Relaxed crystal structures

Ta2Cr3Al (R-3m), relaxed in r2SCAN:
{"group": "R-3m", "cell": {"a": 4.814, "c": 12.539}, "sites": [["Ta", "6c", 0, 0, 0.3779], ["Cr", "9d", 0.5, 0, 0.5], ["Al", "3a", 0, 0, 0]]}

Na2Zn3Al (R-3m), relaxed in r2SCAN:
{"group": "R-3m", "cell": {"a": 5.456, "c": 13.01}, "sites": [["Na", "6c", 0, 0, 0.3757], ["Zn", "9d", 0.5, 0, 0.5], ["Al", "3a", 0, 0, 0]]}

Y2Rh3Al (R-3m), relaxed in r2SCAN:
{"group": "R-3m", "cell": {"a": 5.625, "c": 11.666}, "sites": [["Y", "6c", 0, 0, 0.3687], ["Rh", "9d", 0.5, 0, 0.5], ["Al", "3a", 0, 0, 0]]}
